Relaxed structures from a DFT study of CCHCHC adsorbed on Co(0001)

They can include metastable forms and reference structures, such as a clean host or a free molecule. Learned potentials proposed many of the starting structures, and made any amorphous part.

A slab (C4Co64H2, net moment 101 μB), relaxed in rev-vdW-DF2 with the first 32 atoms held:
70
Lattice="9.913 0 0 -4.9565 8.5849 0 0 0 22.5" pbc="T T F"
Co 0 1.431 6
Co 2.478 1.431 6
Co 4.957 1.431 6
Co 7.435 1.431 6
Co -1.239 3.577 6
Co 1.239 3.577 6
Co 3.717 3.577 6
Co 6.196 3.577 6
Co -2.478 5.723 6
Co 0 5.723 6
Co 2.478 5.723 6
Co 4.957 5.723 6
Co -3.717 7.87 6
Co -1.239 7.87 6
Co 1.239 7.87 6
Co 3.717 7.87 6
Co 1.239 0.715 8.001
Co 3.717 0.715 8.001
Co 6.196 0.715 8.001
Co 8.674 0.715 8.001
Co 0 2.862 8.001
Co 2.478 2.862 8.001
Co 4.957 2.862 8.001
Co 7.435 2.862 8.001
Co -1.239 5.008 8.001
Co 1.239 5.008 8.001
Co 3.717 5.008 8.001
Co 6.196 5.008 8.001
Co -2.478 7.154 8.001
Co 0 7.154 8.001
Co 2.478 7.154 8.001
Co 4.957 7.154 8.001
Co 0.004 1.433 10.035
Co 2.483 1.424 10.04
Co 4.961 1.427 10.042
Co 7.439 1.424 10.043
Co -1.237 3.581 10.034
Co 1.247 3.582 10.032
Co 3.719 3.57 10.039
Co 6.202 3.571 10.041
Co -2.485 5.727 10.036
Co 0.005 5.726 10.033
Co 2.495 5.727 10.034
Co 4.962 5.701 10.004
Co -3.712 7.871 10.033
Co -1.241 7.866 10.045
Co 1.25 7.867 10.044
Co 3.722 7.872 10.033
Co 3.733 0.719 11.982
Co 6.184 0.721 11.981
Co 1.233 0.789 12.023
Co 8.688 0.793 12.027
Co 0.003 2.911 11.965
Co 2.477 2.871 11.973
Co 4.959 2.863 11.978
Co 7.44 2.871 11.977
Co -1.242 5.027 11.969
Co 1.249 5.028 11.969
Co 3.72 4.987 11.973
Co 6.199 4.987 11.976
Co 4.96 7.087 12.012
Co 0.003 7.156 11.975
Co -2.442 7.143 12.06
Co 2.447 7.143 12.059
C -3.683 7.865 13.199
C 3.683 7.862 13.195
C 0.725 0.217 14.106
C 9.183 0.216 14.105
H 1.302 0.764 14.858
H 8.603 0.756 14.86

A slab (C4Co64H2, net moment 101.4 μB), relaxed in rev-vdW-DF2 with the first 32 atoms held:
70
Lattice="9.913 0 0 -4.9565 8.5849 0 0 0 22.5" pbc="T T F"
Co 0 1.431 6
Co 2.478 1.431 6
Co 4.957 1.431 6
Co 7.435 1.431 6
Co -1.239 3.577 6
Co 1.239 3.577 6
Co 3.717 3.577 6
Co 6.196 3.577 6
Co -2.478 5.723 6
Co 0 5.723 6
Co 2.478 5.723 6
Co 4.957 5.723 6
Co -3.717 7.87 6
Co -1.239 7.87 6
Co 1.239 7.87 6
Co 3.717 7.87 6
Co 1.239 0.715 8.001
Co 3.717 0.715 8.001
Co 6.196 0.715 8.001
Co 8.674 0.715 8.001
Co 0 2.862 8.001
Co 2.478 2.862 8.001
Co 4.957 2.862 8.001
Co 7.435 2.862 8.001
Co -1.239 5.008 8.001
Co 1.239 5.008 8.001
Co 3.717 5.008 8.001
Co 6.196 5.008 8.001
Co -2.478 7.154 8.001
Co 0 7.154 8.001
Co 2.478 7.154 8.001
Co 4.957 7.154 8.001
Co 0.002 1.432 10.022
Co 2.479 1.43 10.032
Co 4.952 1.441 10.02
Co 7.438 1.427 10.046
Co -1.231 3.568 10.021
Co 1.251 3.58 10.036
Co 3.726 3.579 10.027
Co -2.474 5.717 10.034
Co 0.004 5.717 10.03
Co 2.488 5.721 10.024
Co 4.96 5.72 10.035
Co -3.714 7.868 10.034
Co -1.235 7.867 10.024
Co 1.25 7.853 10.018
Co 6.2 3.567 10.063
Co 3.717 7.871 10.064
Co 1.245 0.713 11.966
Co 3.702 0.703 11.97
Co 6.135 0.677 12.046
Co 8.737 0.741 12.044
Co 0.036 2.879 11.958
Co 2.5 2.861 11.972
Co 7.487 2.9 12.038
Co -1.236 5.008 11.963
Co 1.253 5.023 11.971
Co 3.725 5.009 11.971
Co 6.194 5.021 11.984
Co -0.015 7.142 11.969
Co 4.971 7.142 11.983
Co -2.477 7.151 11.965
Co 4.953 2.856 12.072
Co 2.476 7.147 12.068
C 6.182 2.171 13.248
C 2.494 8.543 13.246
C 8.005 0.904 14.135
C 7.279 2.167 14.135
H 8.77 0.676 14.884
H 7.473 2.944 14.881
